Relaxed crystal structures

Mg2AlSbN4 (Pc), relaxed in r2SCAN+rVV10:
{"group": "Pn", "cell": {"a": 6.699, "b": 5.667, "c": 5.274, "beta": 90.12}, "sites": [["Al", "2a", 0.125, 0.8276, 0], ["Sb", "2a", 0.8732, 0.6712, 0.5003], ["Mg", "2a", 0.6237, 0.8388, 0.9936], ["Mg", "2a", 0.3757, 0.6711, 0.4944], ["N", "2a", 0.1151, 0.8188, 0.3569], ["N", "2a", 0.8907, 0.6829, 0.8779], ["N", "2a", 0.6339, 0.8543, 0.3923], ["N", "2a", 0.3577, 0.665, 0.8932]]}

Ca2AlSbN4 (I-4), relaxed in r2SCAN+rVV10:
{"group": "I-4", "cell": {"a": 5.512, "c": 7.386}, "sites": [["Sb", "2a", 0, 0, 0], ["Al", "2c", 0, 0.5, 0.25], ["Ca", "2b", 0, 0, 0.5], ["Ca", "2d", 0, 0.5, 0.75], ["N", "8g", 0.1832, 0.2559, 0.1333]]}

LiLa2SbN4 (P21/m), relaxed in r2SCAN+rVV10:
{"group": "P2_1/m", "cell": {"a": 6.082, "b": 5.926, "c": 6.933, "beta": 107.39}, "sites": [["La", "2e", 0.7691, 0.25, 0.5678], ["La", "2e", 0.7171, 0.25, 0.0544], ["Li", "2e", 0.2866, 0.25, 0.6846], ["Sb", "2e", 0.2552, 0.25, 0.1929], ["N", "2e", 0.0659, 0.25, 0.9], ["N", "2e", 0.0643, 0.25, 0.3837], ["N", "4f", 0.4804, 0.9979, 0.2476]]}

LiLa2SbN4 (I-4), relaxed in r2SCAN+rVV10:
{"group": "I-4", "cell": {"a": 5.808, "c": 7.321}, "sites": [["Sb", "2a", 0, 0, 0], ["Li", "2c", 0, 0.5, 0.25], ["La", "2b", 0, 0, 0.5], ["La", "2d", 0, 0.5, 0.75], ["N", "8g", 0.1972, 0.2372, 0.1258]]}

Mg2Al2SbN5 (P21), relaxed in r2SCAN+rVV10:
{"group": "P2_1", "cell": {"a": 8.607, "b": 5.187, "c": 5.709, "beta": 109.36}, "sites": [["Al", "2a", 0.5921, 0, 0.9692], ["Sb", "2a", 0.8031, -0.0002, 0.5678], ["Mg", "2a", -0.0073, 0.9906, 0.1625], ["Al", "2a", 0.2112, -0.0078, 0.7695], ["Mg", "2a", 0.4021, 0.9884, 0.3551], ["N", "2a", 0.6002, 0.3625, 0.9929], ["N", "2a", 0.8019, 0.3821, 0.5504], ["N", "2a", 0.9869, 0.3935, 0.1768], ["N", "2a", 0.2205, 0.3612, 0.7706], ["N", "2a", 0.3891, 0.3938, 0.3388]]}

LiAl2SbN4 (Pc), relaxed in r2SCAN+rVV10:
{"group": "Pn", "cell": {"a": 6.413, "b": 5.554, "c": 5.162, "beta": 89.89}, "sites": [["Al", "2a", 0.125, 0.8301, 0], ["Al", "2a", 0.8742, 0.6712, 0.5013], ["Li", "2a", 0.6248, 0.8375, 0.9931], ["Sb", "2a", 0.3768, 0.6635, 0.5015], ["N", "2a", 0.1178, 0.8097, 0.3635], ["N", "2a", 0.8923, 0.6693, 0.8652], ["N", "2a", 0.6332, 0.8458, 0.4015], ["N", "2a", 0.3572, 0.6525, 0.8868]]}

Mg2Al2SbN5 (P21), relaxed in r2SCAN:
{"group": "P2_1", "cell": {"a": 8.62, "b": 5.197, "c": 5.719, "beta": 109.37}, "sites": [["Al", "2a", 0.5921, 0, 0.9694], ["Sb", "2a", 0.8029, 0.9996, 0.5678], ["Mg", "2a", 0.9927, 0.9906, 0.1626], ["Al", "2a", 0.2112, 0.992, 0.7691], ["Mg", "2a", 0.4021, 0.9884, 0.3551], ["N", "2a", 0.6003, 0.3623, 0.9932], ["N", "2a", 0.8018, 0.3813, 0.5503], ["N", "2a", 0.9869, 0.3937, 0.1772], ["N", "2a", 0.2206, 0.3609, 0.7702], ["N", "2a", 0.3889, 0.3939, 0.3385]]}

Mg2Al2SbN5 (Pna21), relaxed in r2SCAN+rVV10:
{"group": "Pna2_1", "cell": {"a": 5.668, "b": 16.249, "c": 5.227}, "sites": [["Mg", "4a", 0.1624, 0.7991, 0.9966], ["Sb", "4a", 0.6602, 0.902, -0.0049], ["Mg", "4a", 0.1659, 0.0025, 0.993], ["Al", "4a", 0.6728, 0.1062, -0.0004], ["Al", "4a", 0.1675, 0.2043, -0.003], ["N", "4a", 0.158, 0.7996, 0.3995], ["N", "4a", 0.6522, 0.8902, 0.3794], ["N", "4a", 0.1847, 0.9933, 0.3912], ["N", "4a", 0.6619, 0.0994, 0.3593], ["N", "4a", 0.1746, 0.1943, 0.3586]]}

Mg2Al2SbN5 (P1), relaxed in r2SCAN+rVV10:
{"group": "P1", "cell": {"a": 8.715, "b": 5.6, "c": 5.222, "alpha": 89.96, "beta": 89.88, "gamma": 108.92}, "sites": [["Sb", "1a", 0, 0.167, 0], ["Al", "1a", 0.2007, 0.7651, -0.0008], ["Mg", "1a", 0.4135, 0.3773, 0.9898], ["Mg", "1a", 0.6055, 0.9532, 0.9863], ["Al", "1a", 0.7982, 0.5615, -0.0003], ["Mg", "1a", -0.0065, 0.8149, 0.49], ["Mg", "1a", 0.2041, 0.4339, 0.4922], ["Sb", "1a", 0.4077, 0.0319, 0.4977], ["Al", "1a", 0.6149, 0.624, 0.504], ["Al", "1a", 0.7988, 0.237, 0.491], ["N", "1a", 0.9852, 0.1682, 0.3801], ["N", "1a", 0.211, 0.7826, 0.3575], ["N", "1a", 0.4187, 0.3761, 0.3924], ["N", "1a", 0.6112, 0.957, 0.3957], ["N", "1a", 0.7894, 0.5406, 0.3592], ["N", "1a", 0.0031, 0.8217, 0.8986], ["N", "1a", 0.1959, 0.4418, 0.8923], ["N", "1a", 0.3887, 0.0067, 0.8771], ["N", "1a", 0.6247, 0.6248, 0.8573], ["N", "1a", 0.8108, 0.2507, 0.8583]]}
